Relaxed crystal structures

ErCrTeO6 (P-31c), relaxed in r2SCAN+U:
{"group": "P-31c", "cell": {"a": 5.108, "c": 9.597}, "sites": [["Er", "2b", 0, 0, 0], ["Cr", "2c", "1/3", "2/3", 0.25], ["Te", "2d", "2/3", "1/3", 0.25], ["O", "12i", 0.009, 0.3633, 0.639]]}

LiCrO2 (R-3m), relaxed in r2SCAN+U:
{"group": "R-3m", "cell": {"a": 2.9, "c": 14.382}, "sites": [["Li", "3a", 0, 0, 0], ["Cr", "3b", 0, 0, 0.5], ["O", "6c", 0, 0, 0.2424]]}

PrCrTeO6 (P-31c), relaxed in r2SCAN+U:
{"group": "P-31c", "cell": {"a": 5.167, "c": 10.298}, "sites": [["Pr", "2b", 0, 0, 0], ["Cr", "2c", "1/3", "2/3", 0.25], ["Te", "2d", "2/3", "1/3", 0.25], ["O", "12i", 0.0089, 0.3747, 0.6452]]}

NaCrSi2O6 (C2/c), relaxed in r2SCAN+U:
{"group": "C2/c", "cell": {"a": 9.593, "b": 8.714, "c": 5.28, "beta": 107.68}, "sites": [["Na", "4e", 0, 0.2006, 0.25], ["Cr", "4e", 0, 0.5924, 0.25], ["Si", "8f", 0.2072, 0.0916, 0.7648], ["O", "8f", 0.114, 0.4201, 0.1375], ["O", "8f", 0.1393, 0.2589, 0.6944], ["O", "8f", 0.1467, 0.0097, 0.9899]]}

GdCrO3 (Pnma), relaxed in r2SCAN+U:
{"group": "Pnma", "cell": {"a": 5.536, "b": 7.611, "c": 5.311}, "sites": [["Gd", "4c", 0.0607, 0.25, 0.4848], ["Cr", "4a", 0, 0, 0], ["O", "4c", 0.4705, 0.25, 0.597], ["O", "8d", 0.2019, 0.5503, 0.6986]]}

Sr2CrTaO6 (Fm-3m), relaxed in r2SCAN+U:
{"group": "Fm-3m", "cell": {"a": 7.895}, "sites": [["Sr", "8c", 0.25, 0.25, 0.25], ["Cr", "4a", 0, 0, 0], ["Ta", "4b", 0.5, 0.5, 0.5], ["O", "24e", 0.25, 0, 0]]}

NaCrGe2O6 (C2/c), relaxed in r2SCAN+U:
{"group": "C2/c", "cell": {"a": 9.94, "b": 8.828, "c": 5.461, "beta": 107.35}, "sites": [["Na", "4e", 0, 0.1955, 0.25], ["Cr", "4e", 0, 0.588, 0.25], ["Ge", "8f", 0.2097, 0.0967, 0.772], ["O", "8f", 0.1055, 0.4176, 0.1285], ["O", "8f", 0.1369, 0.0167, 0.9975], ["O", "8f", 0.1394, 0.2739, 0.6849]]}

LaCrTeO6 (P-31c), relaxed in r2SCAN+U:
{"group": "P-31c", "cell": {"a": 5.173, "c": 10.422}, "sites": [["La", "2b", 0, 0, 0], ["Cr", "2c", "1/3", "2/3", 0.25], ["Te", "2d", "2/3", "1/3", 0.25], ["O", "12i", 0.0089, 0.3757, 0.6462]]}
